Relaxed structures: amorphous Ta49Al36Ge15 oxide

A learned potential made each cell by melting and quenching, and DFT then relaxed it at 0 K.

A cell of the glass, with its volume free (Al12Ge5O68Ta16), relaxed in r2SCAN+rVV10:
101
Lattice="11.1444 0 0 0 11.1444 0 0 0 11.1444" pbc="T T T"
O 10.4 10.063 0.017
Ta 0.869 5.321 0.226
O 2.591 6.28 0.151
O 8.582 2.191 0.303
Ta 3.167 8.302 0.337
Ta 8.793 3.907 0.916
O 3.281 10.351 1.016
O 10.624 6.951 1.207
O 4.945 4.941 1.285
O 6.207 2.172 1.413
O 1.142 5.049 1.997
O 3.374 8.012 2.221
O 5.753 10.389 2.281
O 8.036 5.121 2.367
O 7.108 8.001 2.525
Al 4.067 10.742 2.525
O 9.77 3.075 2.568
O 1.542 2.095 2.813
Al 4.938 4.681 2.944
O 9.203 9.728 2.881
O 4.249 1.307 3.148
Ge 6.021 1.815 3.061
O 0.919 8.855 3.177
Ta 7.302 9.794 3.171
O 3.358 4.087 3.385
Al 1.914 5.074 3.512
Ta 7.42 6.411 3.492
O 10.86 0.436 3.7
Ta 11.039 2.327 3.685
Ge 10.73 9.86 3.744
O 7.25 0.766 3.788
Al 2.957 2.418 3.761
O 5.608 6.073 3.781
Ge 2.513 8.31 3.779
O 5.896 3.405 3.854
O 3.333 9.999 3.97
O 2.497 6.534 4.273
O 0.758 4.108 4.365
O 8.874 7.272 4.48
O 6.92 9.621 4.941
O 2.469 2.464 5.436
O 7.55 5.375 5.417
O 10.691 9.332 5.409
O 5.113 0.242 5.555
O 10.699 2.404 5.611
O 3.022 8.32 5.643
Ta 7.063 0.385 5.936
O 4.52 4.777 5.928
O 7.002 2.269 5.953
Ta 6.256 4.053 5.993
O 10.326 5.147 5.978
Ta 3.801 10.152 6.047
Ta 9.111 6.487 6.199
O 8.838 10.924 6.234
Ta 3.471 6.422 6.333
Ta 0.65 3.811 6.351
O 2.013 5.173 6.536
O 2.569 0.083 6.849
O 5.224 7.085 6.852
Al 2.805 1.816 6.996
Ta 9.839 9.461 7.078
O 10.637 7.42 7.216
O 8.304 8.216 7.153
O 4.626 9.434 7.52
O 4.287 2.366 7.71
O 6.639 4.246 7.728
O 6.624 0.166 7.764
O 1.441 2.567 7.79
O 8.778 5.93 8.134
O 0.187 10.021 8.129
O 11.063 4.398 8.21
O 3.184 6.989 8.167
Al 10.558 6.072 8.44
Ta 4.899 7.837 8.658
Al 7.844 7.39 8.806
O 9.041 10.421 8.792
O 6.364 6.438 9.076
O 6.685 8.821 9.102
Ge 7.305 10.469 9.142
Al 0.553 3.091 9.239
Ge 4.682 2.623 9.367
Al 6.545 4.642 9.454
O 10.596 1.78 9.563
O 6.413 2.664 9.725
O 4.644 4.421 9.722
Ta 10.964 11.106 9.683
O 0.271 6.598 9.864
O 3.848 9.397 9.935
O 1.613 0.16 10.033
O 9.086 7.833 9.966
O 4.064 1.394 10.395
O 1.588 3.855 10.439
Al 3.263 11.014 10.502
O 4.627 7.225 10.611
O 6.919 11.134 10.663
O 7.617 4.712 10.844
Ta 10.636 8.108 10.981
O 1.418 8.588 11.004
Al 6.965 1.662 11.084
O 10.305 4.406 11.123
Al 4.196 5.524 11.051

A cell of the glass, with its volume free (Al12Ge5O68Ta16), relaxed in r2SCAN+rVV10:
101
Lattice="10.9074 0 0 0 10.9074 0 0 0 10.9074" pbc="T T T"
Ge 3.55 10.633 0.05
Al 9.284 1.545 0.344
O 1.947 8.24 0.257
O 0.034 6.188 0.371
O 7.783 8.267 0.369
O 1.176 3.475 0.467
O 2.866 5.909 0.465
Ge 2.774 4.155 0.602
O 9.369 3.27 0.717
Al 9.187 7.12 0.702
O 6.269 2.495 0.761
Ge 1.313 1.516 0.86
O 5.572 5.307 0.913
Ta 6.164 9.021 0.872
O 10.27 8.527 1.138
O 1.774 10.621 1.065
O 4.117 9.771 1.499
O 9.018 0.434 1.616
Ta 1.002 8.965 1.759
O 3.729 3.527 1.895
Ta 5.654 3.66 2.021
O 8.76 6.329 2.215
O 6.405 10.671 2.273
O 1.441 1.878 2.535
O 5.834 8.255 2.481
O 2.011 7.463 2.562
Ge 8.052 10.876 2.933
O 7.213 4.233 3.154
Ta 4.762 9.969 3.42
O 5.561 2.416 3.488
O 0.477 9.318 3.591
O 8.511 9.331 3.603
O 3.378 0.203 3.79
O 10.394 4.588 3.84
Ta 8.62 5.527 3.839
O 4.507 5.506 3.851
Ta 2.968 6.898 4.019
O 8.047 1.258 4.111
Al 2.175 1.529 4.078
O 2.156 4.998 4.145
O 4.004 8.46 4.266
Ta 7.016 2.698 4.716
O 3.359 2.69 4.769
O 7.268 6.519 4.777
O 9.92 6.814 4.75
Ta 9.976 8.988 4.815
O 5.93 10.256 4.96
Al 5.69 5.998 5.115
Ta 0.499 5.457 5.151
O 1.566 7.119 5.224
O 1.045 1.673 5.364
O 8.409 3.873 5.388
Ta 3.577 4.278 5.527
O 10.009 10.672 5.49
O 5.698 4.333 5.742
O 4.178 6.454 6.066
O 8.275 8.839 6.326
O 6.527 2.084 6.378
Al 0.034 0.878 6.467
O 1.932 4.706 6.546
O 10.786 8.39 6.509
Ta 6.607 9.601 6.593
O 10.471 4.625 6.674
O 2.872 8.946 6.981
Al 9.083 3.533 7.1
O 9.478 1.739 7.254
O 4.14 3.592 7.367
Al 3.907 7.631 7.397
O 5.539 8.342 7.418
Al 5.991 3.376 7.475
O 0.875 10.885 7.715
O 6.996 0.01 7.801
O 3.637 0.758 7.866
Al 0.824 4.131 7.893
O 7.606 4.101 7.948
Ta 9.654 8.369 7.95
Ge 2.47 10.311 7.943
O 8.486 6.923 8.129
O 1.73 2.699 8.328
Al 8.558 0.644 8.357
O 9.291 10.014 8.697
Ta 3.485 2.403 8.77
O 10.046 3.706 8.846
Al 7.697 5.602 8.917
O 3.269 6.827 8.91
O 5.577 2.374 8.968
O 5.939 5.701 9.008
O 0.214 7.803 9.05
O 1.078 5.119 9.313
O 2.985 9.77 9.559
O 8.077 1.305 9.939
O 3.755 4.024 10.028
Ta 1.54 6.889 9.99
Al 6.32 1.438 10.245
Ta 4.696 6.071 10.337
O 8.704 5.669 10.404
Ta 10.316 4.449 10.561
O 5.45 10.809 10.604
O 10.899 1.232 10.696
O 2.999 1.477 10.7
O 5.089 7.858 10.681

A cell of the glass, with its volume free (Al12Ge5O68Ta16), relaxed in r2SCAN+rVV10:
101
Lattice="11.0683 0 0 0 11.0683 0 0 0 11.0683" pbc="T T T"
O 1.484 0.915 0.092
O 1.993 6.4 0.222
O 2.647 3.459 0.435
O 4.761 4.956 0.635
Ta 4.665 3.039 0.771
O 7.969 9.365 0.8
O 10.569 7.043 0.893
O 4.391 7.424 0.931
O 0.285 4.545 1.025
Ge 6.451 10.148 1.093
O 6.855 0.801 1.173
Ge 2.067 4.934 1.247
O 9.669 0.349 1.342
O 3.987 1.258 1.279
O 0.162 9.593 1.295
O 8.816 3.089 1.463
O 0.189 2.241 1.553
Ge 8.331 1.483 1.834
Ta 0.756 0.368 1.894
O 2.547 10.452 1.881
O 5.739 3.046 2.22
Ge 0.195 8.022 2.159
Al 10.276 3.67 2.307
Al 5.359 7.641 2.378
O 6.68 6.422 2.509
O 5.759 9.361 2.472
O 2.691 4.964 2.808
O 1.66 7.509 2.892
Al 3.491 0.448 3.063
O 2.034 1.448 3.152
O 9.328 4.938 3.272
O 9.931 8.345 3.292
O 7.833 1.651 3.536
O 11.016 0.254 3.731
Al 6.209 2.396 3.824
O 4.397 7.451 3.843
O 4.929 1.13 3.862
O 0.064 3.206 3.94
Ta 7.59 5.558 3.88
Al 2.268 6.184 4.015
Al 0.864 1.681 4.439
O 6.622 4.096 4.354
O 0.679 5.771 4.733
Ta 10.151 9.526 4.727
O 3.353 10.578 4.717
O 8.733 10.736 4.85
O 6.939 7.146 5.026
Ta 10.443 4.567 5.28
O 3.376 5.547 5.272
O 0.86 9.342 5.251
Al 5.064 0.225 5.439
O 9.138 2.993 5.496
O 8.883 5.732 5.617
Ta 5.01 7.883 5.575
Ta 8.349 1.343 5.678
O 6.482 1.445 5.706
O 5.669 9.622 5.734
Ge 2.379 9.759 5.949
O 1.381 1.278 6.049
O 9.489 8.454 6.063
Al 8.26 7.268 6.199
O 3.238 8.284 6.225
O 4.144 0.799 6.831
O 0.088 4.111 6.915
O 5.476 3.784 7.01
Ta 3.898 5.111 7.001
O 5.136 6.618 7.001
O 2.888 3.249 7.181
O 9.169 0.852 7.287
Ta 2.57 1.387 7.566
O 1.926 10.267 7.636
O 2.301 5.599 7.798
O 7.665 7.395 7.793
Al 1.422 4.083 8.061
O 7.737 2.708 8.527
Ta 6.16 3.637 8.722
Al 8.946 1.506 8.893
O 1.419 2.379 8.916
O 4.486 4.811 9.085
Al 1.21 9.387 9.061
O 0.768 7.657 9.219
O 3.367 0.748 9.351
O 6.869 5.269 9.452
Ta 8.097 6.971 9.507
O 3.946 7.327 9.524
O 0.799 4.559 9.711
O 9.506 5.684 9.694
O 10.96 10.32 9.668
O 8.398 0.167 9.89
O 10.113 2.27 9.99
O 9.277 8.338 9.956
O 5.51 2.582 10.234
Ta 5.161 6.198 10.325
Ta 0.118 6.309 10.309
O 2.404 9.357 10.444
O 6.658 7.421 10.626
Ta 0.649 2.742 10.715
Ta 9.467 10.092 10.835
Al 3.064 7.807 10.951
O 5.08 10.202 11.009
Ta 3.367 11.02 11.001

A cell of the glass, with its volume free (Al12Ge5O68Ta16), relaxed in r2SCAN+rVV10:
101
Lattice="10.8721 0 0 0 10.8721 0 0 0 10.8721" pbc="T T T"
O 1.629 5.781 0.031
O 3.432 7.367 0.047
Al 5.729 0.198 0.089
O 8.394 2.77 0.14
Ta 5.511 7.614 0.057
O 5.08 1.819 0.21
O 10.742 1.517 0.278
O 2.446 2.814 0.311
O 10.128 8.396 0.298
Ta 10.663 6.512 0.455
Ta 10.56 10.231 0.452
O 7.017 8.044 1.045
Ta 0.733 3.137 1.125
O 10.52 4.662 1.247
Ge 3.836 2.295 1.261
O 6.95 4.56 1.382
O 4.865 6.201 1.471
O 6.544 0.109 1.625
Ta 2.808 6.205 1.565
O 1.29 7.349 1.992
O 3.211 0.909 2.178
O 2.016 4.486 2.166
O 0.326 10.446 2.212
O 9.731 7.052 2.326
Al 8.236 8.083 2.325
Al 5.582 4.858 2.357
O 4.345 3.584 2.479
O 8.688 9.837 2.559
O 0.633 2.175 2.656
Ta 7.32 0.291 3.264
O 7.07 2.194 3.426
O 3.237 6.098 3.442
Ge 0.343 7.381 3.556
Al 10.111 10.342 3.647
Ta 2.013 1.033 3.659
O 7.232 7.628 3.674
Al 2.921 4.281 3.756
O 6.15 4.961 4.034
O 9.484 3.538 4.225
O 0.4 5.744 4.217
O 2.431 2.697 4.282
O 10.28 8.684 4.349
O 6.177 10.28 4.426
O 8.898 0.497 4.545
Ta 7.606 3.691 4.464
O 0.668 10.857 4.635
O 1.779 7.954 4.691
O 3.207 0.266 4.938
Ge 10.035 4.953 5.15
O 8.362 5.586 5.076
Al 3.038 6.754 5.249
Ta 6.502 6.831 5.187
O 4.727 7.279 5.167
O 3.109 4.894 5.475
Ta 0.622 9.251 6.021
O 7.326 3.16 6.178
Ge 6.093 10.483 6.183
O 5.288 1.24 6.291
O 10.343 2.148 6.402
Al 9.183 0.796 6.463
O 7.029 8.151 6.454
Ta 3.526 0.81 6.752
O 10.702 4.831 6.757
O 0.126 7.663 6.813
O 10.13 10.205 6.776
O 2.516 2.433 6.913
O 6.345 5.749 6.94
O 7.629 10.754 6.889
O 4.757 9.758 7.018
O 2.004 10.181 6.995
O 2.681 6.598 7.157
Al 6.435 4.049 7.443
Ta 3.255 4.566 7.423
O 4.79 3.547 7.529
Ta 0.596 2.685 7.787
Al 10.468 6.317 7.768
O 8.766 6.242 8.015
Ta 7.245 7.283 8.22
O 8.805 1.226 8.346
O 1.683 4.247 8.385
O 0.943 1.071 8.587
O 3.588 0.338 8.712
O 8.122 8.79 8.809
Al 1.965 10.452 8.831
Al 7.925 10.551 8.78
O 2.905 8.768 8.88
Al 4.685 9.684 8.877
O 7.158 3.853 8.977
O 3.795 5.569 9.049
O 5.483 8.054 8.973
O 0.468 6.843 9.234
Ta 2.479 6.948 9.153
O 10.347 3.256 9.258
O 6.251 10.792 9.295
Ge 9.411 1.834 9.917
O 6.617 6.239 9.972
O 1.195 10.05 10.342
O 8.935 -0.001 10.403
O 9.119 5.868 10.524
Ta 7.761 4.527 10.577
O 4.849 9.502 10.859

A cell of the glass, with its volume free (Al11Ge5O69Ta17), relaxed in r2SCAN+rVV10:
102
Lattice="11.1983 0 0 0 11.1983 0 0 0 11.1983" pbc="T T T"
O 6.703 1.522 0.019
O 8.073 6.064 0.063
O 5.73 7.683 0.3
O 10.7 9.805 0.406
Ta 6.282 5.923 0.585
O 2.638 8.213 0.806
Ta 8.893 10.039 0.892
Ge 9.762 1.987 1.115
O 8.608 3.262 1.146
O 5.855 3.928 1.125
O 0.129 2.692 1.184
Al 7.013 2.634 1.303
O 2.784 3.358 1.259
Ta 1.192 4.269 1.326
O 10.406 5.613 1.477
O 4.338 5.855 1.46
O 7.017 10.211 1.737
Al 4.232 4.108 1.792
O 0.48 8.036 1.938
O 9.126 0.621 2.124
O 9.101 8.539 2.157
O 1.997 5.829 2.256
Ta 3.363 7.326 2.262
O 6.736 6.201 2.461
Ta 10.263 7.119 2.699
O 4.777 8.46 2.759
O 6.931 2.119 3.05
Ta 6.055 9.806 3.192
O 4.354 3.63 3.438
O 0.642 4.341 3.427
O 4.824 0.018 3.509
O 9.942 2.445 3.897
O 8.868 6.392 3.945
Al 1.56 5.81 4.034
Ge 5.858 3.135 4.062
O 2.727 7.23 4.099
Ta 8.619 1.197 4.225
Ta 6.854 6.335 4.344
O 7.064 8.449 4.339
O 7.324 10.86 4.28
O 0.038 6.763 4.396
O 6.896 4.406 4.612
Al 10.946 3.579 4.719
O 5.037 6.439 4.803
O 9.667 10.942 4.915
Al 8.292 9.574 5.119
Ge 4.47 0.508 5.166
O 2.792 0.712 5.158
O 5.332 2.126 5.463
O 2.336 5.178 5.527
O 9.7 8.557 5.675
O 7.891 1.992 5.768
O 0.98 3.003 5.791
O 10.055 4.578 5.933
Ta 9.657 6.615 5.89
Al 1.698 1.472 6.23
O 7.757 6.475 6.185
Ta 3.627 6.574 6.199
O 5.352 10.649 6.206
O 0.327 0.479 6.581
O 2.869 8.153 6.743
Al 6.539 2.6 6.809
O 8.176 10.167 6.786
Ta 10.394 10.262 6.874
Al 2.007 4.053 6.951
O 5.927 4.126 7.286
O 5.14 6.689 7.284
Al 6.713 10.942 7.273
O 2.593 2.407 7.504
O 0.563 9.162 7.481
O 10.177 6.43 7.641
O 2.994 5.412 7.839
O 6.447 1.369 8.041
O 2.765 10.94 8.048
Ta 10.003 4.37 8.075
O 0.768 4.578 8.163
O 9.928 2.48 8.272
O 8.192 4.837 8.287
Ta 6.456 5.697 8.256
Ta 2.371 9.136 8.412
O 9.93 10.904 8.59
O 6.356 10.34 8.842
Al 2.565 1.3 8.899
O 6.888 7.529 8.927
O 4.162 8.641 9.125
Al 1.781 5.696 9.181
Ge 10.537 1.172 9.326
O 1.683 7.439 9.458
O 0.997 1.455 9.633
O 4.023 1.563 9.824
Ta 5.65 0.703 9.944
Ta 5.871 8.784 9.914
O 10.135 4.554 10.007
O 5.762 5.295 9.969
O 1.586 9.832 10.079
O 10.546 7.373 10.609
O 7.93 9.379 10.729
O 9.596 1.008 10.835
O 1.453 5.09 10.84
O 5.172 10.417 10.947
Ge 9.769 5.889 11.007
Ta 0.862 8.468 11.147

A cell of the glass, with its volume free (Al12Ge5O68Ta16), relaxed in r2SCAN+rVV10:
101
Lattice="10.8147 0 0 0 10.8147 0 0 0 10.8147" pbc="T T T"
Ge 6.662 1.333 0.066
Al 2.863 6.94 0.113
O 6.576 10.403 0.161
Al 9.63 0.033 0.368
O 3.059 1.133 0.402
O 2.858 8.822 0.362
O 2.025 5.309 0.534
O 7.252 6.179 0.661
O 8.72 3.723 1.108
O 4.187 3.821 1.217
Al 10.532 8.007 1.439
O 6.418 2.072 1.625
Al 10.302 2.885 1.716
O 1.494 2.964 1.663
O 9.678 9.536 1.663
O 9.864 1.17 1.861
O 4.867 9.33 1.865
Ta 8.237 5.317 2.002
O 9.889 6.472 1.987
O 3.409 6.817 1.955
Ge 2.508 1.53 2.101
Al 2.999 5.018 2.117
O 1.139 8.151 2.437
Ta 2.908 8.65 2.448
O 2.026 10.632 2.363
O 6.717 4.552 2.798
O 7.494 10.595 2.779
Ta 5.42 3.091 2.877
O 3.968 1.78 3.016
O 10.041 4.019 3.07
Al 6.119 9.571 3.138
O 6.687 7.914 3.272
Ta 9.212 0.04 3.366
O 4.102 4.562 3.507
O 1.74 5.263 3.5
O 1.438 1.7 3.823
O 8.583 6.001 3.942
Ta 10.743 5.521 4.013
O 3.125 9.337 4.135
Al 1.876 10.664 4.207
O 8.86 1.561 4.387
Ge 7.957 7.608 4.383
O 6.14 2.477 4.483
O 0.143 10.276 4.481
O 8.874 9.13 4.577
O 10.68 7.321 4.761
O 5.82 10.163 4.762
Ta 3.534 5.333 5.202
Al 7.689 2.57 5.323
Ge 1.851 2.277 5.435
O 2.636 6.982 5.362
O 5.358 5.656 5.484
O 2.599 0.668 5.688
O 10.777 4.79 5.7
O 2.907 3.615 5.772
Ta 10.641 8.836 5.825
O 7.783 4.187 6.002
O 7.655 7.204 6.065
Ge 6.9 5.618 6.327
O 1.653 9.3 6.265
Ta 6.209 0.066 6.416
O 7.442 1.402 6.611
O 0.606 2.304 6.596
O 4.014 8.729 7.107
O 4.65 0.685 7.184
Al 0.03 3.823 7.172
O 3.379 5.701 7.231
O 9.485 9.384 7.181
Ta 2.533 7.554 7.279
Ta 3.037 10.451 7.32
O 0.545 7.367 7.351
O 6.809 9.585 7.587
O 6.486 6.042 7.98
O 9.428 3.377 8.079
O 0.983 4.804 8.346
O 2.304 0.825 8.583
O 9.125 7.126 8.611
Ta 8.246 8.791 8.585
O 2.095 9.175 8.642
Al 2.857 4.922 8.722
Ta 0.045 6.506 9.155
O 2.337 6.665 9.2
O 4.608 4.829 9.526
O 4.315 10.087 9.503
O 2.7 3.354 9.609
O 6.69 8.053 9.727
O 5.498 2.057 9.845
Ta 8.917 3.474 9.839
O 7.217 4.279 9.776
Ta 6.182 5.971 9.807
O 8.953 9.812 9.874
O 9.856 5.21 10.053
Ta 2.217 10.532 10.157
O 8.396 1.536 10.408
Al 4.323 3.22 10.366
O 4.646 7.127 10.518
O 0.483 0.008 10.599
O 0.315 7.649 10.608
O 10.694 2.936 10.7
Ta 5.224 9.075 10.693
Al 1.464 3.668 10.804
